Relaxed point defects in Ge (Fd-3m)

Each is one defect in a periodic cell, named by the atoms that it adds and removes. Nearby atoms may have rearranged, and its site needn't be the most stable one. Unless it was free, the lattice is the bulk crystal's, which may come from another functional.

One interstitial Fe atom (FeGe54, charge +4, atomic moments summing to 3.6 μB), relaxed in r2SCAN:
55
Lattice="8.5095 -8.5095 0 8.5095 0 8.5095 0 -8.5095 8.5095" pbc="T T T"
Ge 7.79 -6.38 2.138
Ge 4.964 -3.556 2.137
Ge 2.084 -0.751 2.121
Ge 6.38 -7.794 3.532
Ge 3.551 -4.966 3.532
Ge 9.212 -10.643 3.567
Ge 7.792 -9.21 4.969
Ge 4.965 -6.381 4.974
Ge 10.598 -6.371 4.976
Ge 2.136 -3.554 4.97
Ge 7.799 -3.548 4.975
Ge 4.978 -0.754 4.975
Ge 9.227 -13.459 6.384
Ge 6.397 -10.627 6.384
Ge 12.042 -10.641 6.382
Ge 3.548 -7.798 6.357
Ge 9.214 -7.815 6.382
Ge 6.382 -4.964 6.359
Ge 7.805 -12.051 7.811
Ge 4.958 -9.213 7.798
Ge 10.634 -9.223 7.811
Ge 2.133 -6.388 7.798
Ge 7.797 -6.377 7.796
Ge 13.473 -6.384 7.806
Ge 4.97 -3.549 7.796
Ge 10.574 -3.498 7.886
Ge 7.852 -0.771 7.889
Ge 9.23 -16.277 9.219
Ge 6.393 -13.461 9.2
Ge 12.04 -13.455 9.181
Ge 14.858 -10.655 9.227
Ge 3.576 -10.625 9.218
Ge 9.219 -10.637 9.199
Ge 6.399 -7.817 9.182
Ge 12.046 -7.812 9.199
Ge 9.202 -4.999 9.226
Ge 10.634 -12.05 10.63
Ge 7.805 -9.222 10.631
Ge 13.474 -9.204 10.647
Ge 4.966 -6.38 10.576
Ge 10.651 -6.384 10.648
Ge 7.822 -3.527 10.641
Ge 12.054 -16.32 11.992
Ge 14.882 -13.476 12.03
Ge 9.212 -13.449 12.022
Ge 6.405 -10.646 12.021
Ge 12.033 -10.623 12.017
Ge 9.231 -7.824 12.019
Ge 13.462 -11.996 13.48
Ge 10.639 -9.217 13.485
Ge 7.852 -6.395 13.483
Fe 13.438 -14.928 13.579
Ge 14.982 -16.382 14.909
Ge 11.991 -13.378 14.907
Ge 9.219 -10.637 14.866

One interstitial Fe atom (FeGe54, atomic moments summing to 2.1 μB), loosely relaxed in r2SCAN:
55
Lattice="8.5095 -8.5095 0 8.5095 0 8.5095 0 -8.5095 8.5095" pbc="T T T"
Ge 7.798 -6.378 2.117
Ge 4.973 -3.549 2.127
Ge 2.127 -0.717 2.133
Ge 6.386 -7.807 3.54
Ge 9.218 -10.643 3.562
Ge 3.548 -4.966 3.551
Ge 10.601 -6.349 4.939
Ge 7.798 -9.221 4.966
Ge 4.971 -6.388 4.954
Ge 2.132 -3.552 4.97
Ge 7.803 -3.541 4.953
Ge 4.967 -0.707 4.963
Ge 9.217 -13.473 6.395
Ge 6.379 -10.649 6.38
Ge 12.053 -10.631 6.394
Ge 3.554 -7.808 6.379
Ge 9.226 -7.799 6.381
Ge 6.386 -4.963 6.378
Ge 7.798 -12.056 7.795
Ge 4.974 -9.222 7.791
Ge 10.637 -9.214 7.796
Ge 2.131 -6.392 7.788
Ge 7.799 -6.387 7.787
Ge 13.514 -6.41 7.777
Ge 4.966 -3.548 7.79
Ge 7.842 -0.756 7.837
Ge 10.625 -3.541 7.857
Ge 9.233 -16.305 9.234
Ge 6.384 -13.475 9.211
Ge 12.048 -13.469 9.209
Ge 14.885 -10.656 9.238
Ge 3.57 -10.626 9.238
Ge 9.217 -10.634 9.212
Ge 6.391 -7.806 9.223
Ge 12.066 -7.798 9.204
Ge 9.207 -4.992 9.241
Ge 10.636 -12.049 10.613
Ge 7.803 -9.224 10.626
Ge 13.467 -9.22 10.625
Ge 4.957 -6.38 10.601
Ge 10.647 -6.396 10.633
Ge 7.798 -3.558 10.649
Ge 9.213 -13.452 12.036
Ge 12.04 -10.634 12.044
Ge 12.04 -16.298 12.057
Ge 14.881 -13.481 12.066
Ge 6.389 -10.624 12.061
Ge 9.216 -7.815 12.056
Fe 13.34 -14.764 13.415
Ge 13.447 -12.03 13.45
Ge 10.637 -9.223 13.467
Ge 7.814 -6.394 13.47
Ge 14.947 -16.357 14.92
Ge 12.033 -13.448 14.947
Ge 9.241 -10.66 14.89

One interstitial Fe atom (FeGe54, charge -2, atomic moments summing to 2.1 μB), loosely relaxed in r2SCAN:
55
Lattice="8.5095 -8.5095 0 8.5095 0 8.5095 0 -8.5095 8.5095" pbc="T T T"
Ge 7.771 -6.378 2.054
Ge 4.991 -3.593 2.071
Ge 2.14 -0.649 2.236
Ge 6.389 -7.805 3.527
Ge 3.557 -4.976 3.53
Ge 9.209 -10.647 3.591
Ge 7.833 -3.586 4.942
Ge 5.049 -0.799 4.908
Ge 7.793 -9.211 4.987
Ge 4.973 -6.391 4.954
Ge 10.586 -6.239 4.964
Ge 2.15 -3.559 4.968
Ge 9.242 -13.514 6.38
Ge 6.337 -10.66 6.369
Ge 12.107 -10.65 6.373
Ge 3.557 -7.817 6.393
Ge 9.244 -7.759 6.369
Ge 6.4 -4.975 6.393
Ge 13.505 -6.393 7.511
Ge 7.788 -12.084 7.749
Ge 10.68 -9.201 7.748
Ge 4.969 -9.229 7.821
Ge 2.137 -6.401 7.815
Ge 7.812 -6.389 7.82
Ge 4.982 -3.556 7.813
Ge 7.855 -0.767 7.797
Ge 10.497 -3.4 7.988
Ge 6.329 -13.544 9.102
Ge 9.232 -10.641 9.14
Ge 12.145 -7.741 9.097
Ge 9.23 -16.337 9.247
Ge 12.076 -13.496 9.227
Ge 6.4 -7.819 9.248
Ge 14.916 -10.655 9.252
Ge 3.553 -10.575 9.328
Ge 9.164 -4.977 9.325
Ge 10.635 -12.046 10.585
Ge 7.838 -9.26 10.613
Ge 13.472 -9.19 10.566
Ge 4.967 -6.401 10.641
Ge 10.693 -6.415 10.576
Ge 7.722 -3.589 10.749
Ge 9.194 -13.468 11.987
Ge 6.436 -10.72 12.022
Ge 12.058 -10.615 11.999
Ge 9.302 -7.859 12.021
Ge 12.13 -16.301 12.183
Ge 14.859 -13.579 12.197
Ge 7.915 -6.456 13.419
Ge 13.341 -12.018 13.48
Ge 10.676 -9.254 13.451
Fe 13.081 -14.53 13.585
Ge 14.997 -16.403 14.857
Ge 9.229 -10.651 14.885
Ge 11.828 -13.27 15.086

One interstitial Fe atom (FeGe54, charge -4), relaxed in r2SCAN:
55
Lattice="8.5095 -8.5095 0 8.5095 0 8.5095 0 -8.5095 8.5095" pbc="T T T"
Ge 7.795 -6.4 2.094
Ge 4.967 -3.543 2.111
Ge 2.104 -0.718 2.104
Ge 9.221 -10.626 3.581
Ge 6.402 -7.796 3.573
Ge 3.543 -4.968 3.565
Ge 7.942 -9.079 5.023
Ge 4.959 -6.401 4.992
Ge 2.111 -3.556 4.999
Ge 7.79 -3.55 4.951
Ge 4.954 -0.72 4.958
Ge 9.568 -7.453 6.104
Ge 9.178 -13.532 6.398
Ge 12.06 -10.626 6.399
Ge 6.474 -10.538 6.358
Ge 3.492 -7.846 6.391
Ge 6.403 -4.969 6.394
Ge 10.631 -9.086 7.673
Ge 7.933 -6.395 7.682
Ge 7.841 -12 7.787
Ge 5.015 -9.177 7.794
Ge 2.033 -6.485 7.827
Ge 13.473 -6.396 7.788
Ge 4.949 -3.571 7.768
Ge 10.617 -3.542 7.792
Ge 7.45 -1.061 8.079
Ge 11.983 -13.545 9.11
Ge 9.307 -10.529 9.147
Ge 9.075 -16.456 9.16
Ge 6.399 -13.466 9.188
Ge 3.548 -10.621 9.195
Ge 12.063 -7.79 9.227
Ge 6.48 -7.707 9.158
Ge 9.229 -4.96 9.232
Ge 14.169 -11.368 10
Ge 10.595 -12.034 10.51
Ge 4.989 -6.423 10.541
Ge 7.815 -9.2 10.594
Ge 10.629 -6.394 10.638
Ge 13.406 -9.171 10.721
Ge 7.849 -3.626 10.735
Fe 12.765 -12.765 11.353
Ge 12.118 -16.36 11.974
Ge 9.168 -13.397 11.958
Ge 6.389 -10.625 12.057
Ge 9.203 -7.82 12.1
Ge 14.933 -13.499 12.182
Ge 12.024 -10.597 12.153
Ge 11.354 -14.166 12.705
Ge 10.536 -9.314 13.536
Ge 7.712 -6.492 13.546
Ge 13.543 -11.984 13.582
Ge 12.076 -13.446 14.932
Ge 14.9 -16.446 15.02
Ge 9.085 -10.626 15.013

One interstitial Fe atom (FeGe54, charge -3, atomic moments summing to 2.6 μB), loosely relaxed in r2SCAN:
55
Lattice="8.5095 -8.5095 0 8.5095 0 8.5095 0 -8.5095 8.5095" pbc="T T T"
Ge 7.771 -6.368 2.035
Ge 4.928 -3.608 1.992
Ge 2.205 -0.577 2.335
Ge 6.403 -7.813 3.504
Ge 3.533 -4.996 3.494
Ge 9.204 -10.636 3.57
Ge 4.956 -6.409 4.917
Ge 2.117 -3.592 4.939
Ge 7.765 -3.596 4.886
Ge 5.022 -0.819 4.922
Ge 7.788 -9.217 4.98
Ge 10.643 -5.988 5.291
Ge 9.254 -7.766 6.319
Ge 9.223 -13.556 6.363
Ge 6.338 -10.651 6.357
Ge 12.062 -10.688 6.367
Ge 3.541 -7.831 6.368
Ge 6.379 -5.003 6.378
Ge 13.529 -6.52 7.429
Ge 7.761 -12.128 7.722
Ge 10.62 -9.241 7.742
Ge 4.937 -9.247 7.804
Ge 2.122 -6.433 7.81
Ge 7.814 -6.426 7.789
Ge 4.958 -3.588 7.809
Ge 10.558 -3.464 7.828
Ge 7.913 -0.85 7.862
Ge 12.116 -7.77 9.049
Ge 6.269 -13.587 9.052
Ge 9.198 -10.712 9.134
Ge 12.054 -13.524 9.242
Ge 6.364 -7.826 9.199
Ge 9.181 -4.954 9.233
Ge 9.255 -16.36 9.303
Ge 14.906 -10.712 9.272
Ge 3.459 -10.551 9.323
Ge 13.473 -9.172 10.532
Ge 10.662 -6.42 10.525
Ge 10.577 -12.101 10.611
Ge 7.785 -9.294 10.572
Ge 4.957 -6.45 10.646
Ge 7.747 -3.645 10.759
Ge 12.002 -10.567 11.912
Ge 6.343 -10.748 11.972
Ge 9.259 -7.87 11.96
Ge 9.184 -13.559 12.056
Ge 14.844 -13.639 12.193
Ge 12.136 -16.159 12.356
Ge 13.393 -11.896 13.324
Ge 10.632 -9.245 13.416
Ge 7.877 -6.537 13.438
Fe 12.96 -14.225 13.712
Ge 9.193 -10.693 14.83
Ge 15.053 -16.569 14.891
Ge 12.743 -12.644 15.615

One interstitial Fe atom (FeGe54, charge -1, atomic moments summing to 2.7 μB), loosely relaxed in r2SCAN:
55
Lattice="8.5095 -8.5095 0 8.5095 0 8.5095 0 -8.5095 8.5095" pbc="T T T"
Ge 7.782 -6.381 2.082
Ge 4.972 -3.563 2.102
Ge 2.133 -0.689 2.168
Ge 6.381 -7.801 3.532
Ge 3.548 -4.972 3.54
Ge 9.213 -10.642 3.571
Ge 10.592 -6.319 4.947
Ge 7.795 -9.213 4.963
Ge 4.967 -6.388 4.957
Ge 2.13 -3.557 4.962
Ge 7.807 -3.554 4.954
Ge 4.991 -0.742 4.96
Ge 9.224 -13.49 6.391
Ge 12.068 -10.653 6.386
Ge 6.371 -10.637 6.384
Ge 3.547 -7.807 6.391
Ge 9.224 -7.789 6.376
Ge 6.39 -4.97 6.39
Ge 13.519 -6.409 7.643
Ge 7.8 -12.059 7.781
Ge 4.965 -9.224 7.809
Ge 10.651 -9.213 7.774
Ge 2.132 -6.39 7.809
Ge 7.809 -6.385 7.807
Ge 4.973 -3.554 7.809
Ge 7.877 -0.788 7.828
Ge 10.593 -3.492 7.883
Ge 9.232 -16.324 9.239
Ge 6.354 -13.502 9.158
Ge 12.058 -13.479 9.228
Ge 14.903 -10.656 9.243
Ge 9.223 -10.632 9.191
Ge 6.389 -7.809 9.228
Ge 12.095 -7.766 9.152
Ge 3.55 -10.61 9.269
Ge 9.198 -4.973 9.265
Ge 10.634 -12.045 10.612
Ge 7.814 -9.228 10.624
Ge 13.473 -9.202 10.587
Ge 4.965 -6.389 10.624
Ge 10.656 -6.397 10.606
Ge 7.773 -3.568 10.681
Ge 9.196 -13.463 12.013
Ge 6.397 -10.653 12.043
Ge 12.048 -10.608 12.022
Ge 9.235 -7.813 12.049
Ge 12.065 -16.299 12.104
Ge 14.864 -13.495 12.112
Fe 13.331 -14.753 13.537
Ge 13.422 -12.002 13.459
Ge 10.641 -9.226 13.464
Ge 7.825 -6.412 13.472
Ge 14.98 -16.411 14.924
Ge 11.953 -13.375 14.935
Ge 9.245 -10.667 14.897

One interstitial Fe atom (FeGe54, charge +1, atomic moments summing to 2.9 μB), relaxed in r2SCAN:
55
Lattice="8.5095 -8.5095 0 8.5095 0 8.5095 0 -8.5095 8.5095" pbc="T T T"
Ge 7.793 -6.38 2.122
Ge 4.966 -3.553 2.121
Ge 2.113 -0.721 2.125
Ge 6.379 -7.796 3.544
Ge 3.55 -4.967 3.544
Ge 9.217 -10.639 3.561
Ge 7.794 -9.214 4.949
Ge 2.132 -3.552 4.949
Ge 4.963 -6.383 4.953
Ge 10.602 -6.356 4.967
Ge 7.801 -3.543 4.961
Ge 4.986 -0.743 4.964
Ge 9.226 -13.462 6.39
Ge 6.395 -10.631 6.389
Ge 12.043 -10.642 6.386
Ge 3.547 -7.799 6.374
Ge 9.214 -7.813 6.387
Ge 6.381 -4.964 6.372
Ge 7.805 -12.051 7.791
Ge 4.959 -9.218 7.782
Ge 10.634 -9.222 7.79
Ge 2.129 -6.388 7.783
Ge 7.798 -6.379 7.779
Ge 13.473 -6.381 7.786
Ge 4.967 -3.547 7.779
Ge 10.592 -3.505 7.873
Ge 7.84 -0.753 7.873
Ge 9.234 -16.286 9.237
Ge 6.389 -13.467 9.209
Ge 12.041 -13.458 9.199
Ge 14.867 -10.657 9.238
Ge 3.569 -10.62 9.237
Ge 9.22 -10.635 9.216
Ge 6.398 -7.815 9.198
Ge 12.05 -7.806 9.21
Ge 9.2 -4.99 9.237
Ge 10.634 -12.051 10.62
Ge 7.805 -9.221 10.62
Ge 13.472 -9.212 10.631
Ge 4.963 -6.383 10.566
Ge 10.644 -6.384 10.632
Ge 7.808 -3.542 10.636
Ge 12.058 -16.306 12.038
Ge 9.212 -13.455 12.04
Ge 14.883 -13.487 12.048
Ge 6.399 -10.643 12.039
Ge 12.04 -10.63 12.041
Ge 9.228 -7.818 12.042
Fe 13.462 -14.902 13.543
Ge 13.453 -12.021 13.476
Ge 10.637 -9.222 13.471
Ge 7.838 -6.406 13.479
Ge 14.965 -16.383 14.923
Ge 11.983 -13.397 14.924
Ge 9.218 -10.636 14.891

One interstitial Fe atom (FeGe54, charge +3, atomic moments summing to 2.9 μB), loosely relaxed in r2SCAN:
55
Lattice="8.5095 -8.5095 0 8.5095 0 8.5095 0 -8.5095 8.5095" pbc="T T T"
Ge 7.796 -6.385 2.136
Ge 4.961 -3.551 2.136
Ge 2.084 -0.751 2.122
Ge 6.381 -7.798 3.537
Ge 3.548 -4.965 3.537
Ge 9.206 -10.649 3.567
Ge 7.794 -9.212 4.963
Ge 4.963 -6.383 4.957
Ge 10.615 -6.371 4.977
Ge 2.135 -3.552 4.963
Ge 7.796 -3.549 4.966
Ge 4.974 -0.731 4.975
Ge 9.227 -13.458 6.389
Ge 6.399 -10.629 6.389
Ge 12.042 -10.636 6.384
Ge 3.549 -7.797 6.363
Ge 9.219 -7.814 6.384
Ge 6.379 -4.967 6.359
Ge 7.808 -12.048 7.804
Ge 4.96 -9.213 7.786
Ge 10.631 -9.225 7.807
Ge 2.135 -6.387 7.786
Ge 7.797 -6.376 7.782
Ge 13.471 -6.383 7.84
Ge 4.971 -3.549 7.782
Ge 10.575 -3.501 7.886
Ge 7.847 -0.773 7.886
Ge 9.232 -16.28 9.215
Ge 6.398 -13.458 9.209
Ge 12.038 -13.452 9.185
Ge 14.861 -10.662 9.228
Ge 3.576 -10.623 9.216
Ge 9.219 -10.638 9.215
Ge 6.403 -7.818 9.184
Ge 12.04 -7.813 9.212
Ge 9.195 -4.995 9.227
Ge 10.639 -12.05 10.627
Ge 7.807 -9.217 10.625
Ge 13.478 -9.211 10.642
Ge 4.966 -6.381 10.554
Ge 10.643 -6.379 10.645
Ge 7.808 -3.542 10.649
Ge 12.054 -16.311 11.971
Ge 9.221 -13.457 12.025
Ge 14.869 -13.495 12.042
Ge 6.399 -10.635 12.024
Ge 12.039 -10.623 12.026
Ge 9.229 -7.817 12.028
Ge 13.462 -12.001 13.477
Ge 10.642 -9.214 13.475
Ge 7.852 -6.395 13.48
Fe 13.43 -14.935 13.597
Ge 14.977 -16.359 14.922
Ge 12.009 -13.383 14.919
Ge 9.219 -10.637 14.857
